Relaxed structures from a DFT study of the gas-phase abstraction Ni(dmap)2 + OH → Ni(CH3N(CH3)CH2C(CH3)O)(dmap) + H2O; dmap: 1-dimethylamino-2-propoxide

They can include metastable forms and fragments. Learned potentials proposed many of the starting structures.

The products' complex (10 C, 25 H, 2 N, 1 Ni and 3 O atoms, doublet), relaxed in ωB97X-D3(BJ):
41
pbc="F F F"
Ni -0.296 -0.135 -0.461
C -0.605 -3.373 2.336
H -1.564 -3.165 2.827
H 0.225 -3.242 3.047
H -0.584 -4.423 1.998
C -0.418 -2.468 1.149
H 1.685 0.812 0.772
O -1.32 -1.764 0.724
C 0.956 -2.43 0.514
H 1.396 -3.449 0.492
H 1.574 -1.8 1.18
N 0.919 -1.8 -0.802
C 0.307 -2.684 -1.799
H 0.899 -3.612 -1.932
H -0.715 -2.949 -1.495
H 0.252 -2.158 -2.762
C 2.266 -1.402 -1.233
H 2.186 -0.828 -2.164
H 2.708 -0.749 -0.473
H 2.909 -2.29 -1.393
C 1.415 3.617 -0.017
H 0.963 4.623 -0.025
H 1.676 3.361 1.024
H 2.345 3.647 -0.605
C 0.477 2.557 -0.602
H 0.212 2.893 -1.632
O 1.071 1.302 -0.64
C -0.821 2.504 0.222
H -0.545 2.317 1.272
H -1.384 3.459 0.174
N -1.68 1.381 -0.205
C -2.699 1.093 0.805
H -3.37 1.96 0.965
H -3.3 0.229 0.488
H -2.211 0.838 1.755
C -2.319 1.66 -1.495
H -2.97 2.555 -1.438
H -1.552 1.827 -2.263
H -2.929 0.797 -1.796
O 2.031 0.386 1.626
H 2.808 0.904 1.86

The reactants' complex (10 C, 25 H, 2 N, 1 Ni and 3 O atoms, doublet), relaxed in ωB97X-D3(BJ):
41
pbc="F F F"
Ni 0.098 -0.09 0.027
C -0.114 -0.62 -3.973
H 0.618 -0.397 -4.767
H -1.009 0.004 -4.13
H -0.413 -1.675 -4.061
C 0.47 -0.364 -2.588
H 1.376 -0.994 -2.465
O -0.478 -0.669 -1.599
C 0.868 1.095 -2.388
H -0.01 1.719 -2.614
H 1.705 1.421 -3.032
N 1.209 1.289 -0.957
C 2.633 1.011 -0.69
H 2.793 1.038 0.394
H 2.88 0.002 -1.034
H 3.263 1.765 -1.195
C 0.879 2.649 -0.504
H -0.195 2.836 -0.652
H 1.104 2.73 0.566
H 1.456 3.398 -1.076
C 0.191 0.617 3.987
H -0.425 1.531 4.007
H 1.242 0.908 4.13
H -0.108 -0.03 4.828
C 0.034 -0.1 2.652
H 0.661 -1.013 2.651
O 0.424 0.742 1.6
C -1.413 -0.492 2.365
H -2.032 0.414 2.439
H -1.82 -1.251 3.056
N -1.479 -0.984 0.963
C -1.315 -2.445 0.901
H -0.38 -2.724 1.398
H -2.175 -2.944 1.385
H -1.255 -2.746 -0.153
C -2.734 -0.594 0.302
H -3.604 -1.035 0.822
H -2.828 0.501 0.314
H -2.703 -0.933 -0.741
O 1.396 -1.464 0.261
H 1.192 -2.107 -0.429
